Relaxed structures: Fm-3m InTe(100) on P21/m MoTe2(001)

6 cells of InTe(100) on 5 of MoTe2(001), with [03-1] along [120]; the film is strained by +0.1% and −4.0% in the plane and +1.3% along its normal. The learned potential PET-MAD placed the film on the substrate, for up to three pairs of terminations. DFT then relaxed up to 6 Å on each side of the interface, with the rest of the substrate held and the rest of the film rigid, and the same atoms of each slab alone.

The interface (24 In, 20 Mo and 64 Te atoms), relaxed in r2SCAN+rVV10:
108
Lattice="-6.9945 6.3308 0 -10.4918 -6.3308 0 0 0 38.4" pbc="T T F"
Te -13.11 -1.289 7.23
Te -9.613 -1.289 7.23
Te -6.115 -1.29 7.23
Te -2.618 -1.29 7.23
Te -6.115 5.041 7.23
Te -11.364 -4.434 7.801
Te -7.867 -4.434 7.801
Te -11.364 1.897 7.801
Te -7.867 1.897 7.801
Te -4.369 1.897 7.801
Mo -14.86 -1.955 9.181
Mo -11.363 -1.955 9.181
Mo -7.865 -1.955 9.181
Mo -4.368 -1.955 9.181
Mo -7.865 4.376 9.181
Mo -16.613 0.332 9.381
Mo -13.115 0.332 9.381
Mo -9.618 0.332 9.381
Mo -6.121 0.332 9.381
Mo -2.623 0.332 9.381
Te -13.113 -3.527 10.73
Te -9.616 -3.527 10.73
Te -6.119 -3.527 10.73
Te -9.616 2.803 10.73
Te -6.119 2.803 10.73
Te -14.863 -0.332 11.33
Te -11.366 -0.332 11.33
Te -7.869 -0.332 11.33
Te -4.372 -0.332 11.33
Te -0.874 -0.332 11.33
Te -11.347 -3.02 14.236
Te -7.864 -3 14.229
Te -11.351 3.348 14.251
Te -7.875 3.327 14.255
Te -4.356 3.32 14.266
Te -16.61 0.121 14.845
Te -13.104 0.139 14.838
Te -9.614 0.145 14.829
Te -2.6 0.142 14.864
Te -6.11 0.156 14.872
Mo -13.057 -2.342 16.188
Mo -9.604 -2.337 16.181
Mo -6.133 -2.345 16.178
Mo -9.602 3.991 16.218
Mo -6.123 3.965 16.196
Mo -11.336 -4.632 16.403
Mo -7.885 -4.633 16.373
Mo -11.37 1.7 16.376
Mo -7.906 1.692 16.394
Mo -4.33 1.705 16.413
Te -14.859 -0.794 17.709
Te -4.364 -0.766 17.736
Te -11.351 -0.774 17.756
Te -7.867 -0.786 17.76
Te -7.855 5.547 17.776
Te -13.064 -3.951 18.347
Te -9.582 -3.948 18.332
Te -13.124 2.348 18.308
Te -9.65 2.318 18.341
Te -6.132 2.317 18.332
In -2.828 -0.328 20.611
In -5.696 4.963 20.651
Te -9.544 -0.836 21.511
Te -5.417 -1.919 21.566
Te -13.589 0.213 21.552
Te -10.738 -5.057 21.683
Te -4.275 2.297 21.707
Te -8.342 3.377 21.676
In -8.085 -3.496 21.839
In -12.157 -2.448 21.888
In -6.896 0.746 21.851
In -10.952 1.813 21.899
In -5.404 -1.857 24.546
In -13.638 0.186 24.546
In -10.723 -5.162 24.589
In -9.525 -0.844 24.563
In -4.282 2.32 24.619
In -8.327 3.485 24.589
Te -8.087 -3.491 24.889
Te -12.151 -2.444 24.937
Te -6.904 0.763 24.92
Te -10.955 1.818 24.92
Te -2.828 -0.309 25.087
Te -5.724 4.962 25.057
Te -10.682 -5.054 28.104
Te -5.436 -1.889 28.104
Te -9.516 -0.833 28.104
Te -13.596 0.222 28.104
Te -4.27 2.332 28.104
Te -8.35 3.387 28.104
In -8.059 -3.473 28.323
In -12.139 -2.418 28.323
In -2.813 -0.308 28.323
In -6.893 0.747 28.323
In -10.973 1.802 28.323
In -5.727 4.968 28.323
In -10.693 -5.053 31.118
In -5.447 -1.887 31.118
In -9.527 -0.832 31.118
In -13.607 0.223 31.118
In -4.281 2.333 31.118
In -8.362 3.388 31.118
Te -8.067 -3.467 31.46
Te -12.147 -2.412 31.46
Te -2.821 -0.302 31.46
Te -6.901 0.753 31.46
Te -10.982 1.808 31.46
Te -5.736 4.974 31.46

The strained slab of Fm-3m InTe(100) alone (24 In and 24 Te atoms), relaxed in r2SCAN+rVV10:
48
Lattice="-6.9945 6.3308 0 -10.4918 -6.3308 0 0 0 23.04" pbc="T T F"
Te -10.677 -5.047 6.568
Te -5.431 -1.882 6.568
Te -9.511 -0.827 6.568
Te -13.592 0.228 6.568
Te -4.266 2.338 6.568
Te -8.346 3.394 6.568
In -8.055 -3.465 6.937
In -12.135 -2.41 6.937
In -2.809 -0.299 6.937
In -6.889 0.756 6.937
In -10.969 1.811 6.937
In -5.723 4.976 6.937
In -10.678 -5.046 9.693
In -5.432 -1.881 9.693
In -9.512 -0.826 9.694
In -13.593 0.229 9.694
In -4.267 2.339 9.694
In -8.347 3.395 9.693
Te -8.055 -3.463 9.947
Te -12.135 -2.408 9.947
Te -2.809 -0.298 9.947
Te -6.889 0.757 9.947
Te -10.97 1.812 9.947
Te -5.724 4.978 9.947
Te -10.676 -5.044 13.062
Te -5.43 -1.879 13.062
Te -9.51 -0.824 13.062
Te -13.59 0.231 13.062
Te -4.264 2.342 13.062
Te -8.344 3.397 13.062
In -8.053 -3.464 13.281
In -12.133 -2.409 13.281
In -2.807 -0.298 13.281
In -6.888 0.757 13.281
In -10.968 1.812 13.281
In -5.722 4.977 13.281
In -10.687 -5.043 16.076
In -5.441 -1.877 16.076
In -9.522 -0.822 16.076
In -13.602 0.233 16.076
In -4.276 2.343 16.076
In -8.356 3.398 16.076
Te -8.062 -3.457 16.418
Te -12.142 -2.402 16.418
Te -2.816 -0.292 16.418
Te -6.896 0.763 16.418
Te -10.976 1.818 16.418
Te -5.73 4.984 16.418

The interface (24 In, 20 Mo and 64 Te atoms), relaxed in r2SCAN+rVV10:
108
Lattice="-6.9945 6.3308 0 -10.4918 -6.3308 0 0 0 38.4" pbc="T T F"
Te -11.366 -2.703 7.227
Te -7.869 -2.703 7.227
Te -11.366 3.628 7.227
Te -7.869 3.628 7.227
Te -4.371 3.628 7.227
Te -16.612 0.441 7.8
Te -13.115 0.441 7.8
Te -9.618 0.441 7.8
Te -6.12 0.441 7.8
Te -2.623 0.441 7.8
Mo -13.113 -2.034 9.176
Mo -9.616 -2.034 9.176
Mo -6.119 -2.034 9.176
Mo -9.616 4.297 9.176
Mo -6.119 4.297 9.176
Mo -11.368 -4.321 9.379
Mo -7.871 -4.321 9.379
Mo -11.368 2.01 9.379
Mo -7.871 2.01 9.379
Mo -4.374 2.01 9.379
Te -14.87 -0.468 10.726
Te -11.373 -0.468 10.726
Te -7.876 -0.468 10.726
Te -4.378 -0.468 10.726
Te -0.881 -0.468 10.726
Te -13.115 -3.659 11.329
Te -9.617 -3.659 11.329
Te -6.12 -3.659 11.329
Te -9.617 2.672 11.329
Te -6.12 2.672 11.329
Te -13.125 -0.057 14.246
Te -16.598 -0.032 14.247
Te -9.617 -0.042 14.232
Te -6.136 -0.019 14.236
Te -2.636 -0.028 14.266
Te -7.863 -3.146 14.818
Te -11.37 3.188 14.831
Te -7.864 3.203 14.835
Te -11.371 -3.163 14.865
Te -4.392 3.181 14.855
Mo -14.874 -0.671 16.218
Mo -11.353 -0.668 16.183
Mo -7.875 -0.675 16.189
Mo -4.428 -0.67 16.194
Mo -7.852 5.685 16.196
Mo -9.566 -4.701 16.374
Mo -13.105 1.618 16.359
Mo -9.589 1.622 16.361
Mo -6.147 1.62 16.393
Mo -2.662 1.613 16.399
Te -13.12 -2.249 17.728
Te -9.614 4.112 17.703
Te -9.611 -2.229 17.758
Te -6.129 -2.244 17.753
Te -6.128 4.101 17.771
Te -11.342 -5.316 18.316
Te -7.899 0.95 18.33
Te -14.824 1.013 18.329
Te -11.352 0.983 18.297
Te -4.416 0.951 18.341
In -4.106 3.653 20.618
In -8.226 4.685 20.623
Te -7.885 -2.164 21.502
Te -10.827 3.113 21.549
Te -12.007 -1.086 21.552
Te -16.084 -0.047 21.665
Te -2.657 1.025 21.693
Te -6.691 2.053 21.681
In -10.529 -3.746 21.846
In -9.339 0.495 21.835
In -5.267 -0.555 21.878
In -13.467 1.517 21.887
In -12.018 -1.136 24.538
In -10.778 3.149 24.54
In -7.898 -2.151 24.555
In -16.09 -0.149 24.579
In -2.65 1.014 24.607
In -6.701 2.166 24.586
Te -10.52 -3.76 24.911
Te -5.272 -0.551 24.929
Te -9.335 0.495 24.884
Te -13.462 1.519 24.909
Te -4.103 3.644 25.074
Te -8.201 4.705 25.05
Te -7.899 -2.157 28.094
Te -11.979 -1.102 28.094
Te -16.059 -0.046 28.094
Te -2.653 1.009 28.094
Te -6.734 2.064 28.094
Te -10.814 3.119 28.094
In -10.523 -3.741 28.313
In -5.277 -0.576 28.313
In -9.357 0.479 28.313
In -13.437 1.534 28.313
In -4.111 3.644 28.313
In -8.191 4.699 28.313
In -7.911 -2.155 31.108
In -11.991 -1.1 31.108
In -16.071 -0.045 31.108
In -2.665 1.01 31.108
In -6.745 2.065 31.108
In -10.825 3.12 31.108
Te -10.531 -3.735 31.45
Te -5.285 -0.57 31.45
Te -9.365 0.485 31.45
Te -13.445 1.54 31.45
Te -4.119 3.651 31.45
Te -8.199 4.706 31.45
